Relaxed structures from a DFT study of one CH4 molecule in amorphous SiO2 of low density

They can include metastable forms, forms that only their symmetry keeps from distorting, and reference structures, such as a clean host or a free molecule. Many lattices were held, and may come from another functional. Learned potentials proposed many of the starting structures, and made any amorphous part.

A cell of the film with one added CH4 (1 C, 4 H, 72 O and 36 Si atoms), relaxed in r2SCAN+rVV10:
113
Lattice="12.4494 0.5335 -0.5064 0.535 12.3085 0.1234 -0.499 0.114 12.1183" pbc="T T T"
O 7.403 6.499 -0.12
O 11.633 1.925 -0.021
Si 11.597 10.509 0.044
Si 7.797 3.292 0.055
Si 4.29 9.163 0.076
Si 10.789 3.224 0.431
H 3.656 1.423 0.473
O 9.221 2.819 0.683
O 11.184 6.37 0.659
Si 6.354 5.651 0.798
O 2.935 9.681 0.788
O 10.374 10.082 1.007
O 6.972 4.189 1.126
H 4.822 0.299 1.218
O 1.245 7.662 1.228
C 3.864 0.805 1.35
Si 2.068 6.266 1.273
O 5.19 8.553 1.276
O 0.456 10.132 1.497
H 3.605 12.375 1.593
O 11.487 3.979 1.7
Si 1.71 9.149 1.688
Si 12.003 5.528 1.802
O 1.147 5.132 1.969
O 3.443 6.591 2.077
H 3.905 1.441 2.235
O 6.037 6.334 2.233
Si 4.83 7.399 2.369
Si 10.305 9.867 2.607
O 8.757 9.583 3.028
O 11.278 8.658 3.058
O 2.155 9.077 3.23
O 11.72 6.11 3.279
O 10.8 11.204 3.405
O 4.642 8.121 3.792
O 6.655 10.904 4.043
Si 11.7 7.504 4.106
O 3.978 10.662 4.093
Si 3.431 9.133 4.212
Si 7.974 10.023 4.377
O 9.533 0.926 4.811
Si 5.279 11.238 4.845
Si 10.402 11.655 4.91
O 4.704 0.523 5.034
O 0.706 7.242 5.26
O 10.597 7.473 5.291
O 7.512 8.755 5.251
O 9.027 10.869 5.297
O 7.04 1.642 5.551
O 2.936 8.653 5.656
Si 8.628 1.758 5.849
O 9.042 3.32 5.756
O 11.575 11.298 5.955
Si 5.62 1.219 6.191
O 5.236 10.449 6.268
Si 1.718 7.871 6.364
O 4.852 2.493 6.813
O 7.557 5.265 6.813
Si 10.216 7.045 6.803
Si 7.457 8.471 6.842
O 10.123 5.431 6.9
Si 8.897 4.397 6.951
O 6.22 7.448 7.104
O 2.333 6.658 7.249
O 0.948 9.003 7.221
Si 12.495 10.796 7.169
O 8.863 7.789 7.265
O 8.931 1.212 7.358
O 6.425 12.405 7.471
Si 5.986 10.846 7.647
O 5.201 4.994 7.685
Si 6.451 5.983 7.744
O 7.237 9.816 7.739
O 11.376 7.449 7.829
O 2.932 4.025 7.904
Si 4.495 3.572 7.966
O 0.968 11.479 8.273
O 8.8 3.604 8.361
Si 2.403 5.492 8.378
O 11.606 10.274 8.437
Si 8.685 2.027 8.746
O 0.904 5.281 8.936
O 4.994 10.716 8.903
O 7.221 1.635 9.298
O 6.852 6.264 9.284
O 4.94 2.942 9.401
Si -0.092 6.405 9.503
O 3.351 5.972 9.605
Si 12.395 9.694 9.744
O 9.828 1.73 9.817
Si 1.393 11.665 9.845
O 0.681 7.753 9.963
O 2.954 12.072 9.969
Si 5.85 1.808 10.148
Si 4.478 11.541 10.2
O 4.959 0.468 10.3
O 11.633 6.358 10.284
O -0.105 0.415 10.491
O 9.084 6.574 10.601
O 1.134 10.224 10.564
Si 7.592 5.97 10.67
Si 10.941 1.102 10.788
O 7.584 4.358 10.885
O 11.361 9.538 10.981
Si 3.36 6.418 11.145
Si 10.434 5.983 11.248
O 3.516 8.036 11.186
O 10.348 4.371 11.305
O 10.843 12.019 11.417
O 4.499 10.514 11.45
O 6.333 2.218 11.647
O 1.986 5.948 11.886
O 4.542 5.668 11.965

A cell of the film with one added CH4 (1 C, 4 H, 72 O and 36 Si atoms), relaxed in r2SCAN+rVV10:
113
Lattice="12.4494 0.5335 -0.5064 0.535 12.3085 0.1234 -0.499 0.114 12.1183" pbc="T T T"
O 5.073 5.579 -0.08
O 11.663 1.943 0.045
O 7.438 6.522 -0.044
Si 7.827 3.316 0.128
Si 11.622 10.53 0.118
Si 4.318 9.186 0.153
Si 10.82 3.241 0.498
O 11.215 6.389 0.725
O 9.252 2.841 0.754
Si 6.386 5.676 0.872
O 2.968 9.71 0.868
O 10.401 10.108 1.085
O 7.003 4.213 1.2
Si 2.098 6.29 1.345
O 1.278 7.688 1.297
O 5.219 8.572 1.352
O 0.482 10.155 1.57
O 11.521 3.998 1.765
Si 1.738 9.175 1.762
Si 12.03 5.548 1.87
O 1.175 5.159 2.043
O 3.472 6.61 2.152
O 6.066 6.355 2.308
Si 4.858 7.419 2.444
Si 10.337 9.891 2.685
O 11.312 8.681 3.128
O 8.789 9.608 3.107
O 11.739 6.128 3.347
O 2.181 9.099 3.304
O 10.835 11.223 3.488
O 4.667 8.139 3.868
O 6.683 10.928 4.123
Si 11.728 7.523 4.174
O 4.008 10.681 4.169
Si 3.458 9.154 4.285
Si 8.004 10.05 4.454
O 9.568 0.95 4.888
Si 5.306 11.256 4.926
Si 10.433 11.678 4.99
O 4.729 0.542 5.111
O 0.74 7.246 5.322
O 7.542 8.782 5.328
O 10.629 7.501 5.363
O 9.056 10.897 5.374
O 7.066 1.66 5.617
O 2.96 8.674 5.729
O 9.058 3.346 5.825
Si 8.653 1.782 5.919
O 11.605 11.327 6.039
Si 5.647 1.24 6.263
O 5.261 10.469 6.35
Si 1.746 7.881 6.429
H 12.215 3.669 6.482
O 4.883 2.518 6.886
O 7.581 5.291 6.889
Si 10.244 7.072 6.873
Si 7.487 8.498 6.918
H 11.699 2.041 7.003
Si 8.92 4.421 7.023
O 10.14 5.46 6.967
O 6.249 7.477 7.182
Si 12.525 10.801 7.244
O 2.367 6.672 7.315
O 8.895 7.819 7.341
O 0.96 9.001 7.286
O 8.948 1.233 7.428
O 6.451 12.429 7.547
Si 6.016 10.87 7.725
C -0.187 2.4 7.791
O 5.228 5.021 7.758
Si 6.477 6.011 7.819
O 7.268 9.842 7.816
O 11.409 7.466 7.897
H 0.855 2.126 7.965
Si 4.528 3.596 8.039
O 2.964 4.044 7.98
H 11.851 3.368 8.198
O 1.02 11.467 8.346
O 8.822 3.626 8.433
Si 2.438 5.513 8.452
O 11.636 10.288 8.515
Si 8.712 2.048 8.817
O 0.938 5.304 9.007
O 5.03 10.738 8.986
O 7.25 1.653 9.376
O 6.877 6.29 9.361
O 4.975 2.967 9.473
Si -0.061 6.424 9.574
O 3.385 5.997 9.678
O 9.857 1.749 9.884
Si 1.424 11.673 9.921
O 0.709 7.77 10.04
O 2.982 12.087 10.049
Si 5.879 1.832 10.224
O 11.661 6.369 10.349
Si -0.028 9.176 10.331
Si 4.508 11.562 10.279
O 4.982 0.495 10.382
O -0.079 0.424 10.559
O 1.164 10.236 10.648
Si 7.621 5.994 10.743
O 9.114 6.595 10.669
Si 10.968 1.117 10.854
O 7.611 4.382 10.957
O 11.385 9.554 11.06
Si 3.39 6.442 11.218
Si 10.461 6 11.315
O 3.543 8.06 11.262
O 10.375 4.388 11.371
O 4.53 10.54 11.533
O 10.867 12.036 11.485
O 6.361 2.243 11.723
O 2.017 5.969 11.96

A cell of the film with one added CH4 (1 C, 4 H, 72 O and 36 Si atoms), relaxed in r2SCAN+rVV10:
113
Lattice="12.4494 0.5335 -0.5064 0.535 12.3085 0.1234 -0.499 0.114 12.1183" pbc="T T T"
O 11.559 1.931 -0.134
Si 11.518 10.518 -0.066
Si 7.72 3.303 -0.049
Si 4.208 9.177 -0.031
Si 10.715 3.23 0.318
H 2.024 2.964 0.411
O 11.103 6.376 0.549
O 9.146 2.829 0.575
Si 6.275 5.664 0.689
O 2.85 9.685 0.681
O 10.295 10.086 0.895
O 12.823 10.68 0.886
O 6.894 4.202 1.019
O 1.155 7.675 1.135
Si 1.986 6.284 1.166
O 5.108 8.567 1.169
O 11.417 3.985 1.585
Si 1.625 9.162 1.587
Si 11.924 5.536 1.69
O 1.069 5.143 1.856
O 3.362 6.605 1.97
O 5.958 6.348 2.124
Si 4.75 7.412 2.26
Si 10.224 9.874 2.496
O 8.675 9.591 2.915
O 11.197 8.668 2.953
O 2.074 9.091 3.128
O 11.641 6.116 3.167
O 10.717 11.213 3.292
O 4.563 8.132 3.685
O 6.569 10.902 3.938
Si 11.618 7.509 3.997
O 3.896 10.669 4.001
Si 3.35 9.139 4.109
Si 7.894 10.028 4.266
O 9.46 0.934 4.707
Si 5.2 11.238 4.75
Si 10.321 11.661 4.797
O 4.629 0.524 4.933
O 7.444 8.76 5.145
O 0.624 7.245 5.152
O 10.515 7.47 5.182
O 8.944 10.882 5.183
O 6.963 1.648 5.445
O 2.859 8.646 5.551
Si 8.551 1.763 5.743
O 8.962 3.326 5.652
O 11.493 11.295 5.839
Si 5.544 1.224 6.087
O 5.162 10.451 6.174
Si 1.637 7.87 6.257
O 4.775 2.499 6.708
O 7.477 5.274 6.703
Si 10.142 7.045 6.695
Si 7.388 8.478 6.736
Si 8.813 4.402 6.847
O 10.042 5.433 6.802
O 6.146 7.461 6.999
O 2.246 6.655 7.144
O 0.871 9.006 7.112
Si 12.413 10.796 7.055
O 8.791 7.793 7.163
O 8.849 1.216 7.253
O 6.351 12.412 7.369
Si 5.921 10.852 7.547
O 5.115 5.009 7.563
Si 6.369 5.993 7.633
O 7.174 9.825 7.632
O 11.31 7.448 7.712
O 2.855 4.026 7.806
Si 4.42 3.583 7.858
O 0.885 11.484 8.153
O 8.706 3.607 8.255
Si 2.326 5.494 8.277
O 11.527 10.275 8.325
Si 8.604 2.03 8.641
O 0.83 5.279 8.842
O 4.94 10.718 8.812
Si 12.283 6.942 8.89
O 7.146 1.628 9.204
O 6.768 6.265 9.175
O 4.882 2.964 9.29
O 3.278 5.982 9.499
Si 12.319 9.7 9.633
O 9.754 1.74 9.706
Si 1.313 11.669 9.724
O 2.876 12.07 9.837
O 0.606 7.759 9.851
Si 5.772 1.821 10.046
Si 4.4 11.552 10.092
O 4.867 0.489 10.199
O 11.551 6.37 10.176
O -0.182 0.417 10.375
O 1.061 10.228 10.446
O 9.004 6.581 10.489
Si 7.512 5.977 10.56
Si 10.866 1.108 10.675
H 1.634 2.91 10.757
O 7.507 4.366 10.779
O 11.289 9.546 10.873
Si 3.282 6.436 11.036
Si 10.352 5.989 11.137
O 3.45 8.053 11.07
O 10.271 4.378 11.192
O 10.765 12.026 11.304
O 4.409 10.54 11.355
O 6.252 2.231 11.547
C 2.129 2.692 11.706
H 3.112 3.168 11.726
H 2.243 1.613 11.817
O 1.903 5.983 11.775
O 4.459 5.68 11.862
O 6.825 6.622 11.887

A cell of the film with one added CH4 (1 C, 4 H, 72 O and 36 Si atoms), relaxed in r2SCAN+rVV10:
113
Lattice="12.5069 0.0057 0.1266 0.0006 11.9632 -0.1631 0.1262 -0.1593 12.4645" pbc="T T T"
O 10.307 1.171 0.1
O 6.254 5.508 0.249
Si 12.246 10.344 0.183
O 3.647 3.173 0.623
Si 6.972 1.166 0.669
Si 3.825 1.572 0.708
Si 7.495 6.391 0.789
O 0.572 11.529 0.805
O 5.388 1.218 1.096
O 3.274 5.67 1.136
Si 2.489 7.081 1.111
Si 12.115 5.752 1.208
O 0.903 6.714 1.206
O 11.241 9.566 1.188
Si 9.765 1.11 1.646
O 8.552 5.435 1.552
O 2.81 0.936 1.773
O 8.146 1.334 1.772
O 10.88 6.558 1.875
O 7.035 7.538 1.852
O 12.26 4.346 2.015
Si 1.588 11.928 2.012
O 10.128 11.67 2.216
O 2.968 8.049 2.3
O 10.521 2.307 2.394
O 8.781 9.416 2.448
Si 10.271 10.061 2.396
O 2.224 10.57 2.592
Si 9.625 5.911 2.682
Si 11.261 3.575 3.04
Si 7.908 8.188 3.062
O 0.739 0.76 3.289
Si 2.399 9.154 3.33
O 10.139 4.644 3.536
O 8.942 7.044 3.606
O 11.018 9.578 3.737
O 0.966 8.612 3.825
H 3.802 6.211 4.05
O 12.157 3.066 4.265
O 6.924 8.586 4.274
H 3.091 4.621 4.423
Si 0.323 1.661 4.55
O 3.393 9.345 4.575
C 3.131 5.671 4.719
H 2.124 6.096 4.654
Si 12.15 9.052 4.746
O 11.751 0.851 5.541
O 1.595 2.022 5.473
O 11.67 7.767 5.598
H 3.491 5.747 5.747
O 12.496 10.296 5.743
Si 6.785 8.933 5.85
O 9.963 10.992 5.803
Si 3.717 9.486 6.145
O 7.405 10.419 6.06
Si 11.458 11.466 6.184
O 5.246 8.98 6.327
O 3.472 11.018 6.629
O 7.662 7.891 6.761
Si 8.747 10.837 6.84
Si 1.744 2.421 7.032
O 2.73 8.572 7.023
Si 11.709 7.239 7.131
O 1.851 4.006 7.238
O 12.287 5.721 7.257
O 3.029 1.58 7.553
O 10.183 7.276 7.649
O 8.574 0.278 7.76
O 11.538 11.733 7.781
O 0.449 1.971 7.906
Si 8.817 8.091 7.908
O 0.233 8.171 7.874
O 9.135 9.682 7.921
Si 2.995 0.016 8.001
Si 1.028 5.151 8.019
O 2.085 6.361 8.234
Si 1.828 7.965 8.2
O 1.503 11.657 8.413
Si 0.138 0.582 8.677
O 3.996 11.776 9.059
Si 8.385 0.453 9.341
O 8.303 7.624 9.352
O 7.923 1.982 9.546
O 0.476 4.598 9.459
O 2.265 8.628 9.627
O 7.288 11.32 9.657
O 9.687 0.143 10.208
O 12.127 0.919 10.306
O 5.471 1.634 10.368
O 6.623 4.091 10.36
O 6.126 6.701 10.476
Si 4.532 0.332 10.621
Si 6.815 2.513 10.583
O 0.947 6.761 10.741
Si 7.457 7.618 10.706
Si 0.681 5.185 10.952
Si 1.789 8.085 11.083
O 7.081 9.12 11.146
Si 6.795 10.685 11.065
O 5.218 10.988 11.128
Si 10.923 0.268 11.207
O 4.303 4.852 11.204
Si 5.852 5.262 11.171
O 11.453 10.774 11.466
O 3.466 0.815 11.731
O 1.864 4.373 11.723
O 0.9 9.171 11.848
O 8.28 6.944 11.938
O 7.324 2.229 12.092
O 11.942 5.171 12.121
O 2.939 7.653 12.145
O 7.451 11.519 12.295
Si 3.328 4.403 12.415

A cell of the film with one added CH4 (1 C, 4 H, 72 O and 36 Si atoms), relaxed in r2SCAN+rVV10:
113
Lattice="12.5069 0.0057 0.1266 0.0006 11.9632 -0.1631 0.1262 -0.1593 12.4645" pbc="T T T"
O 10.309 1.185 0.1
O 6.269 5.501 0.241
Si 12.258 10.352 0.18
O 3.689 3.171 0.602
Si 6.972 1.166 0.679
Si 3.833 1.569 0.73
Si 7.514 6.376 0.786
O 0.595 11.529 0.806
O 5.391 1.205 1.12
Si 2.501 7.08 1.14
O 3.269 5.66 1.153
Si 12.125 5.761 1.186
O 0.91 6.725 1.209
O 11.253 9.575 1.188
Si 9.771 1.114 1.647
O 8.566 5.416 1.554
O 2.804 0.976 1.81
O 8.153 1.341 1.774
O 7.056 7.524 1.85
O 10.886 6.558 1.855
O 12.267 4.345 1.973
Si 1.611 11.918 2.017
O 10.129 11.671 2.212
O 10.535 2.304 2.4
O 2.981 8.004 2.363
O 8.795 9.408 2.448
Si 10.281 10.064 2.395
O 2.284 10.553 2.543
Si 9.645 5.902 2.676
Si 11.294 3.573 3.019
Si 7.926 8.177 3.061
O 0.752 0.692 3.326
Si 2.424 9.164 3.34
O 10.18 4.644 3.532
O 8.961 7.033 3.603
O 11.025 9.589 3.741
O 0.981 8.662 3.843
O 12.23 3.069 4.215
O 6.942 8.573 4.276
Si 0.348 1.656 4.547
O 3.41 9.383 4.587
Si 12.161 9.092 4.76
O 11.735 0.905 5.541
O 1.615 2.001 5.484
O 11.699 7.809 5.625
O 12.491 10.349 5.746
Si 6.8 8.934 5.848
O 9.955 11.039 5.786
O 7.414 10.423 6.047
Si 3.738 9.517 6.156
Si 11.446 11.516 6.178
O 5.262 8.99 6.329
O 3.5 11.05 6.642
O 7.681 7.901 6.767
Si 8.75 10.854 6.829
Si 1.763 2.438 7.033
O 2.743 8.612 7.035
O 1.879 4.029 7.196
Si 11.737 7.267 7.153
O 12.317 5.749 7.269
O 3.04 1.601 7.582
O 10.207 7.296 7.662
O 8.556 0.282 7.766
O 11.518 11.788 7.775
O 0.46 2.013 7.912
Si 8.839 8.111 7.909
O 0.259 8.19 7.909
O 9.161 9.7 7.901
Si 2.991 0.032 8.013
Si 1.074 5.172 8.005
O 2.128 6.385 8.215
Si 1.859 7.987 8.216
O 1.485 11.677 8.389
Si 0.131 0.62 8.67
O 3.957 11.76 9.094
H 10.481 3.862 9.19
H 8.874 4.626 9.152
Si 8.371 0.44 9.35
O 0.555 4.599 9.447
O 8.324 7.663 9.359
O 7.877 1.958 9.553
O 2.31 8.636 9.646
C 9.797 4.524 9.723
O 7.293 11.287 9.665
H 10.26 5.503 9.85
O 9.682 0.156 10.213
O 12.12 0.948 10.301
O 5.442 1.605 10.403
O 6.565 4.065 10.353
O 6.158 6.693 10.464
Si 6.781 2.494 10.595
Si 4.512 0.298 10.654
H 9.579 4.106 10.708
O 1.027 6.748 10.745
Si 7.481 7.616 10.713
Si 0.725 5.18 10.945
Si 1.826 8.094 11.103
Si 6.798 10.669 11.08
O 5.218 10.955 11.138
Si 10.924 0.285 11.205
O 4.289 4.905 11.213
Si 5.85 5.266 11.168
O 7.094 9.107 11.183
O 11.469 10.797 11.467
O 1.871 4.34 11.742
O 3.456 0.771 11.778
O 0.896 9.168 11.835
O 8.305 6.928 11.937
O 7.309 2.233 12.103
O 11.967 5.196 12.093
O 2.96 7.69 12.196
O 7.449 11.523 12.299
Si 3.337 4.403 12.423

A cell of the film with one added CH4 (1 C, 4 H, 72 O and 36 Si atoms), relaxed in r2SCAN+rVV10:
113
Lattice="12.5069 0.0057 0.1266 0.0006 11.9632 -0.1631 0.1262 -0.1593 12.4645" pbc="T T T"
O 10.319 1.183 0.107
Si 12.253 10.345 0.182
O 6.249 5.512 0.264
O 3.655 3.163 0.616
Si 6.978 1.169 0.681
Si 3.83 1.563 0.719
Si 7.498 6.385 0.803
O 0.585 11.523 0.809
O 5.394 1.214 1.109
O 3.258 5.653 1.139
Si 2.491 7.073 1.132
Si 12.113 5.757 1.186
O 0.899 6.72 1.202
O 11.245 9.568 1.187
O 8.548 5.422 1.569
Si 9.773 1.115 1.651
O 2.815 0.935 1.791
O 8.155 1.341 1.781
O 10.874 6.555 1.853
O 7.05 7.54 1.863
O 12.261 4.346 1.983
Si 1.603 11.909 2.019
O 10.135 11.673 2.215
O 10.53 2.308 2.405
O 2.971 7.999 2.354
Si 10.285 10.068 2.399
O 8.799 9.415 2.462
O 2.248 10.54 2.567
Si 9.636 5.906 2.682
Si 11.285 3.576 3.029
Si 7.926 8.186 3.073
O 0.754 0.714 3.315
Si 2.416 9.145 3.348
O 10.171 4.649 3.538
O 8.961 7.04 3.611
O 11.044 9.603 3.739
O 0.983 8.623 3.863
O 12.211 3.068 4.231
O 6.945 8.583 4.287
Si 0.341 1.656 4.549
O 3.413 9.364 4.586
Si 12.164 9.086 4.765
O 11.739 0.886 5.544
O 1.607 2.006 5.483
O 11.665 7.818 5.629
O 12.516 10.341 5.748
O 9.977 11.001 5.819
Si 6.806 8.937 5.861
O 7.424 10.424 6.067
Si 3.74 9.509 6.156
Si 11.466 11.498 6.192
H 9.651 4.514 6.348
O 5.266 8.992 6.337
O 3.497 11.043 6.633
O 7.685 7.897 6.774
Si 8.76 10.844 6.855
Si 1.764 2.437 7.032
H 8.808 3.067 6.968
H 10.589 3.138 6.973
O 2.75 8.6 7.037
C 9.672 3.72 7.095
O 1.868 4.028 7.205
O 12.318 5.757 7.247
Si 11.729 7.271 7.154
O 3.05 1.603 7.564
O 10.208 7.294 7.686
O 8.577 0.286 7.77
O 11.549 11.77 7.788
O 0.473 2.001 7.92
Si 8.833 8.099 7.927
O 0.259 8.193 7.901
O 9.144 9.693 7.94
Si 3.012 0.036 8.006
Si 1.054 5.171 8.002
H 9.653 4.157 8.095
O 2.115 6.378 8.226
Si 1.856 7.982 8.215
O 1.517 11.679 8.412
Si 0.155 0.61 8.685
O 4.007 11.784 9.067
Si 8.394 0.462 9.352
O 0.5 4.61 9.439
O 8.309 7.624 9.365
O 7.917 1.986 9.559
O 2.303 8.632 9.645
O 7.307 11.32 9.671
O 9.703 0.167 10.212
O 12.144 0.938 10.317
O 5.47 1.635 10.396
O 6.621 4.094 10.374
O 6.131 6.707 10.491
Si 4.539 0.325 10.636
Si 6.814 2.516 10.6
O 1.005 6.751 10.745
Si 7.467 7.617 10.722
Si 0.703 5.182 10.938
Si 1.817 8.09 11.1
Si 6.811 10.684 11.078
O 5.232 10.978 11.131
Si 10.938 0.284 11.212
O 4.3 4.862 11.211
Si 5.851 5.268 11.184
O 7.103 9.121 11.166
O 11.464 10.788 11.468
O 1.864 4.344 11.715
O 3.469 0.79 11.75
O 0.897 9.166 11.84
O 8.286 6.932 11.95
O 7.329 2.235 12.107
O 11.952 5.186 12.094
O 2.954 7.679 12.187
O 7.459 11.524 12.307
Si 3.325 4.391 12.414

A cell of the film with one added CH4 (1 C, 4 H, 72 O and 36 Si atoms), relaxed in r2SCAN+rVV10:
113
Lattice="12.5069 0.0057 0.1266 0.0006 11.9632 -0.1631 0.1262 -0.1593 12.4645" pbc="T T T"
O 10.321 1.178 0.099
Si 12.256 10.346 0.167
O 6.246 5.517 0.265
O 3.648 3.165 0.637
Si 6.982 1.17 0.674
Si 3.833 1.564 0.719
Si 7.494 6.394 0.8
O 0.587 11.527 0.791
O 5.398 1.219 1.103
O 3.259 5.659 1.136
Si 2.492 7.079 1.123
Si 12.115 5.762 1.182
O 0.9 6.726 1.194
O 11.247 9.572 1.173
Si 9.777 1.115 1.644
O 8.547 5.432 1.563
O 2.825 0.917 1.786
O 8.159 1.337 1.774
O 10.876 6.56 1.849
O 7.047 7.548 1.861
O 12.263 4.352 1.982
Si 1.596 11.909 2.009
O 10.144 11.676 2.213
O 2.972 8.01 2.341
O 10.53 2.314 2.392
Si 10.292 10.069 2.391
O 8.805 9.42 2.455
O 2.216 10.537 2.571
Si 9.635 5.913 2.678
Si 11.282 3.582 3.023
Si 7.928 8.194 3.069
O 0.746 0.732 3.291
Si 2.41 9.142 3.347
O 10.167 4.653 3.531
O 8.96 7.046 3.607
O 11.058 9.598 3.725
O 0.99 8.599 3.876
H 4.791 6.745 4.124
O 12.198 3.071 4.231
H 4.177 5.077 4.174
O 6.948 8.599 4.28
Si 0.334 1.659 4.537
O 3.416 9.378 4.575
C 4.477 5.933 4.782
Si 12.166 9.075 4.762
H 5.3 5.645 5.439
H 3.631 6.257 5.393
O 11.739 0.877 5.529
O 1.604 2.007 5.468
O 11.652 7.813 5.627
O 12.516 10.332 5.741
O 9.977 10.993 5.81
Si 6.801 8.941 5.856
Si 3.737 9.51 6.147
O 7.42 10.428 6.069
Si 11.467 11.491 6.181
O 5.262 8.996 6.333
O 3.495 11.043 6.631
O 7.679 7.899 6.767
Si 8.761 10.844 6.849
Si 1.758 2.437 7.017
O 2.74 8.6 7.021
O 1.861 4.028 7.192
Si 11.718 7.265 7.151
O 12.302 5.748 7.251
O 3.044 1.605 7.551
O 10.197 7.286 7.685
O 8.585 0.287 7.763
O 11.549 11.766 7.777
O 0.466 2.001 7.904
Si 8.825 8.1 7.922
O 0.251 8.188 7.893
O 9.144 9.691 7.934
Si 3.009 0.041 7.999
Si 1.05 5.168 7.996
O 2.11 6.376 8.208
Si 1.851 7.981 8.202
O 1.515 11.683 8.406
Si 0.151 0.611 8.673
O 4.004 11.797 9.062
Si 8.392 0.464 9.344
O 0.508 4.605 9.437
O 8.295 7.629 9.359
O 7.923 1.992 9.549
O 2.302 8.63 9.632
O 7.3 11.326 9.661
O 9.698 0.162 10.207
O 12.138 0.943 10.303
O 5.475 1.645 10.385
O 6.629 4.101 10.374
O 6.12 6.708 10.491
Si 4.539 0.339 10.629
Si 6.821 2.522 10.593
O 1.011 6.747 10.735
Si 7.454 7.621 10.716
Si 0.707 5.179 10.935
Si 1.82 8.088 11.088
Si 6.804 10.691 11.068
O 5.227 10.992 11.126
Si 10.938 0.283 11.202
O 4.303 4.846 11.213
Si 5.85 5.267 11.185
O 7.088 9.126 11.155
O 11.47 10.787 11.45
O 3.471 0.81 11.743
O 1.865 4.343 11.718
O 0.899 9.163 11.828
O 8.277 6.942 11.945
O 7.335 2.235 12.099
O 11.955 5.188 12.09
O 2.957 7.679 12.175
O 7.459 11.524 12.298
Si 3.325 4.389 12.419

A cell of the film with one added CH4 (1 C, 4 H, 72 O and 36 Si atoms), relaxed in r2SCAN+rVV10:
113
Lattice="12.5069 0.0057 0.1266 0.0006 11.9632 -0.1631 0.1262 -0.1593 12.4645" pbc="T T T"
Si 12.128 10.329 -0.019
O 7.015 11.571 0.069
O 6.118 5.547 0.27
O 3.531 3.045 0.393
C 4.501 9.821 0.497
H 3.428 9.936 0.614
O 0.519 11.447 0.64
Si 6.865 1.163 0.698
Si 3.889 1.488 0.676
Si 7.392 6.373 0.821
O 3.103 5.561 0.999
Si 11.993 5.645 0.996
O 0.741 6.646 1.03
Si 2.329 6.983 0.988
H 4.824 8.888 0.96
O 11.154 9.528 1.002
H 5.02 10.65 0.973
O 5.38 1.354 1.365
Si 9.827 1.163 1.495
O 8.218 1.451 1.534
O 2.748 0.814 1.589
O 8.383 5.358 1.601
O 10.732 6.438 1.617
O 12.193 4.281 1.858
O 6.988 7.545 1.879
Si 1.505 11.85 1.874
O 10.1 11.673 1.996
O 2.78 7.915 2.22
Si 10.249 10.076 2.237
O 8.768 9.431 2.347
O 10.497 2.281 2.415
O 2.061 10.485 2.528
Si 9.57 5.866 2.596
Si 11.261 3.567 2.978
Si 7.94 8.21 3.023
O 0.657 0.731 3.124
Si 2.305 9.066 3.256
O 10.163 4.658 3.482
O 8.998 7.065 3.512
O 11.041 9.661 3.579
O 0.909 8.531 3.855
O 12.196 3.065 4.176
O 7.051 8.647 4.285
Si 0.273 1.604 4.424
O 3.384 9.274 4.434
Si 12.071 9.075 4.669
O 1.565 1.885 5.343
O 11.666 0.829 5.417
O 11.477 7.832 5.515
O 12.439 10.309 5.663
Si 6.82 8.892 5.865
O 9.904 10.958 5.86
Si 3.755 9.425 6
Si 11.412 11.473 6.137
O 5.248 8.834 6.202
O 7.361 10.382 6.227
O 3.673 10.98 6.468
O 7.677 7.829 6.769
Si 1.778 2.369 6.871
O 2.716 8.591 6.898
O 1.84 3.97 7.003
O 12.292 5.711 7.025
Si 11.666 7.216 7.006
Si 8.74 10.779 6.962
O 3.101 1.551 7.338
O 10.185 7.178 7.643
O 0.22 8.138 7.719
O 11.551 11.764 7.729
Si 3.06 -0.02 7.774
O 0.542 1.938 7.837
Si 1.018 5.115 7.794
O 8.598 0.202 7.913
Si 8.827 7.995 7.927
O 2.073 6.323 8.037
Si 1.814 7.93 8.044
O 9.151 9.587 7.988
O 1.538 11.526 7.983
Si 0.278 0.509 8.553
O 3.824 11.805 8.997
O 0.441 4.554 9.224
Si 8.757 0.68 9.435
O 8.312 7.487 9.36
O 7.896 2.035 9.499
O 2.235 8.543 9.496
O 10.237 1.032 9.932
O 5.322 1.881 9.939
O 0.115 0.72 10.167
O 5.87 11.233 10.243
Si 4.739 0.409 10.314
O 8.397 11.415 10.265
Si 6.709 2.569 10.429
O 6.666 4.176 10.384
O 6.079 6.774 10.516
O 0.828 6.697 10.559
Si 0.615 5.107 10.733
Si 7.475 7.608 10.718
Si 1.662 8.021 10.924
Si 11.201 0.481 11.103
O 4.273 4.838 11.113
O 7.241 9.158 11.085
Si 7.164 10.754 11.057
Si 5.804 5.309 11.163
O 11.297 10.874 11.338
O 1.814 4.301 11.484
O 0.728 9.146 11.578
O 3.985 0.533 11.731
O 7.01 2.046 11.928
O 11.879 5.027 11.909
H 4.847 9.626 11.896
O 8.226 6.899 11.979
O 2.762 7.584 12.037
Si 3.241 4.317 12.249
O 10.669 1.172 12.489
